Relaxed crystal structures

Ba6Y2Ga4O15 (P2/c), relaxed in r2SCAN:
{"group": "P2/c", "cell": {"a": 7.956, "b": 5.973, "c": 18.48, "beta": 91.27}, "sites": [["Ba", "2e", 0, 0.2212, 0.25], ["Ba", "2f", 0.5, 0.1719, 0.25], ["Ba", "4g", 0.0268, 0.2508, 0.5904], ["Ba", "4g", 0.5005, 0.2546, 0.9209], ["Y", "4g", 0.2466, 0.2482, 0.4103], ["Ga", "4g", 0.2296, 0.2737, 0.7665], ["Ga", "4g", 0.2452, 0.2454, 0.0582], ["O", "2e", 0, 0.6976, 0.25], ["O", "4g", 0.048, 0.2666, 0.1092], ["O", "4g", 0.2325, 0.014, 0.5029], ["O", "4g", 0.2322, 0.4824, 0.9917], ["O", "4g", 0.2478, 0.0507, 0.8368], ["O", "4g", 0.2771, 0.457, 0.3094], ["O", "4g", 0.3113, 0.1675, 0.6828], ["O", "4g", 0.4671, 0.2556, 0.0903]]}

Ba6Y2In4O15 (P2/c), relaxed in r2SCAN:
{"group": "P2/c", "cell": {"a": 8.469, "b": 6.071, "c": 18.26, "beta": 89.88}, "sites": [["Ba", "2e", 0, 0.213, 0.25], ["Ba", "2f", 0.5, 0.1774, 0.25], ["Ba", "4g", 0.0071, 0.2533, 0.5776], ["Ba", "4g", 0.5006, 0.2531, 0.9294], ["Y", "4g", 0.2509, 0.2555, 0.4074], ["In", "4g", 0.2395, 0.2642, 0.7558], ["In", "4g", 0.2485, 0.226, 0.0757], ["O", "2e", 0, 0.7488, 0.25], ["O", "4g", 0.0174, 0.2745, 0.1077], ["O", "4g", 0.2381, 0.0306, 0.5014], ["O", "4g", 0.2307, 0.4753, 0.9907], ["O", "4g", 0.2808, 0.0583, 0.8427], ["O", "4g", 0.2679, 0.4243, 0.2929], ["O", "4g", 0.2921, 0.0819, 0.6644], ["O", "4g", 0.4835, 0.2964, 0.0922]]}

Ba6Sc2Ga4O15 (P2/c), relaxed in r2SCAN:
{"group": "P2/c", "cell": {"a": 7.843, "b": 5.844, "c": 18.192, "beta": 91.69}, "sites": [["Ba", "2e", 0, 0.2276, 0.25], ["Ba", "2f", 0.5, 0.1877, 0.25], ["Ba", "4g", 0.0237, 0.2483, 0.5883], ["Ba", "4g", 0.4985, 0.2531, 0.9221], ["Sc", "4g", 0.2499, 0.2489, 0.4114], ["Ga", "4g", 0.2311, 0.2635, 0.7699], ["Ga", "4g", 0.2465, 0.2471, 0.0563], ["O", "2e", 0, 0.7031, 0.25], ["O", "4g", 0.045, 0.264, 0.106], ["O", "4g", 0.2332, 0.0131, 0.4968], ["O", "4g", 0.235, 0.4955, 0.9903], ["O", "4g", 0.2454, 0.0241, 0.8374], ["O", "4g", 0.2747, 0.4699, 0.3198], ["O", "4g", 0.3178, 0.166, 0.6851], ["O", "4g", 0.4736, 0.2515, 0.088]]}

Sr6Y2Ga4O15 (P2/c), relaxed in r2SCAN:
{"group": "P2/c", "cell": {"a": 7.762, "b": 5.785, "c": 17.89, "beta": 90.4}, "sites": [["Sr", "2e", 0, 0.1932, 0.25], ["Sr", "2f", 0.5, 0.1402, 0.25], ["Sr", "4g", 0.0328, 0.2662, 0.5964], ["Sr", "4g", 0.5011, 0.2602, 0.9243], ["Y", "4g", 0.2439, 0.2461, 0.4084], ["Ga", "4g", 0.237, 0.2969, 0.7643], ["Ga", "4g", 0.2419, 0.2372, 0.0594], ["O", "2e", 0, 0.7314, 0.25], ["O", "4g", 0.0483, 0.274, 0.1167], ["O", "4g", 0.237, 0.0484, 0.5136], ["O", "4g", 0.2162, 0.4511, 0.9818], ["O", "4g", 0.2605, 0.0901, 0.8442], ["O", "4g", 0.2694, 0.4045, 0.2927], ["O", "4g", 0.3201, 0.1704, 0.6796], ["O", "4g", 0.4687, 0.284, 0.0874]]}

Sr6Y2Al4O15 (P2/c), relaxed in r2SCAN:
{"group": "P2/c", "cell": {"a": 7.66, "b": 5.715, "c": 17.685, "beta": 90.62}, "sites": [["Sr", "2e", 0, 0.2041, 0.25], ["Sr", "2f", 0.5, 0.1469, 0.25], ["Sr", "4g", 0.0334, 0.2602, 0.5932], ["Sr", "4g", 0.5042, 0.2593, 0.9219], ["Y", "4g", 0.2454, 0.2454, 0.4078], ["Al", "4g", 0.2277, 0.2924, 0.7641], ["Al", "4g", 0.2443, 0.2406, 0.0591], ["O", "2e", 0, 0.7131, 0.25], ["O", "4g", 0.0537, 0.267, 0.1139], ["O", "4g", 0.2381, 0.0291, 0.511], ["O", "4g", 0.2236, 0.4613, 0.9885], ["O", "4g", 0.2568, 0.0909, 0.84], ["O", "4g", 0.2705, 0.4221, 0.2941], ["O", "4g", 0.3118, 0.1777, 0.6816], ["O", "4g", 0.4618, 0.2741, 0.0916]]}
